Relaxed structures from a DFT study of gaseous Mo(CO)3(PMe3); name: tricarbonyl(trimethylphosphine)molybdenum

They can include metastable forms and fragments. An ion may have rearranged or come apart. Learned potentials proposed many of the starting structures.

The neutral form of Mo(CO)3(PMe3) (6 C, 9 H, 1 Mo, 3 O and 1 P atoms, singlet), relaxed in ωB97X-D3(BJ):
20
pbc="F F F"
Mo -0.65 -1.811 -0.35
C -0.794 -3.8 -0.571
O -0.783 -4.946 -0.672
C 0.347 -2.102 1.248
O 0.98 -2.242 2.213
C 1.015 -1.873 -1.277
O 2.045 -1.879 -1.816
C -1.289 1.433 1.292
P -0.331 0.618 -0.033
C 1.382 1.016 0.426
C -0.62 1.727 -1.456
H -1.098 0.912 2.242
H -2.365 1.366 1.071
H -1.012 2.493 1.4
H 2.058 0.666 -0.366
H 1.64 0.482 1.352
H 1.517 2.099 0.575
H -0.373 2.772 -1.212
H -1.674 1.672 -1.766
H 0.005 1.398 -2.299

The cation of Mo(CO)3(PMe3) (6 C, 9 H, 1 Mo, 3 O and 1 P atoms, charge +1, doublet), relaxed in ωB97X-D3(BJ):
20
pbc="F F F"
Mo -0.902 -1.886 -0.177
C 0.221 -1.873 -1.813
O 0.885 -1.808 -2.737
C 0.653 -2.709 0.892
O 1.552 -3.115 1.455
C -2.441 -1.017 -1.23
O -3.247 -0.49 -1.833
C -0.77 0.905 1.74
P 0.008 0.286 0.221
C 1.79 0.388 0.516
C -0.313 1.548 -1.034
H -0.546 0.236 2.584
H -1.86 0.974 1.609
H -0.381 1.908 1.976
H 2.335 0.031 -0.37
H 2.069 -0.238 1.375
H 2.084 1.428 0.719
H 0.116 2.512 -0.722
H -1.395 1.669 -1.183
H 0.143 1.249 -1.989

The anion of Mo(CO)3(PMe3) (6 C, 9 H, 1 Mo, 3 O and 1 P atoms, charge -1, doublet), relaxed in ωB97X-D3(BJ):
20
pbc="F F F"
Mo -0.578 -1.821 -0.345
C -0.921 -3.776 -0.603
O -1.001 -4.933 -0.718
C 0.412 -2.1 1.258
O 1.025 -2.239 2.254
C 1.117 -1.899 -1.212
O 2.165 -1.918 -1.746
C -1.289 1.403 1.271
P -0.329 0.564 -0.052
C 1.368 1.078 0.423
C -0.618 1.713 -1.458
H -1.111 0.874 2.22
H -2.362 1.332 1.037
H -1.003 2.462 1.386
H 2.064 0.743 -0.36
H 1.64 0.557 1.353
H 1.46 2.168 0.564
H -0.362 2.755 -1.204
H -1.674 1.653 -1.758
H -0.002 1.385 -2.309
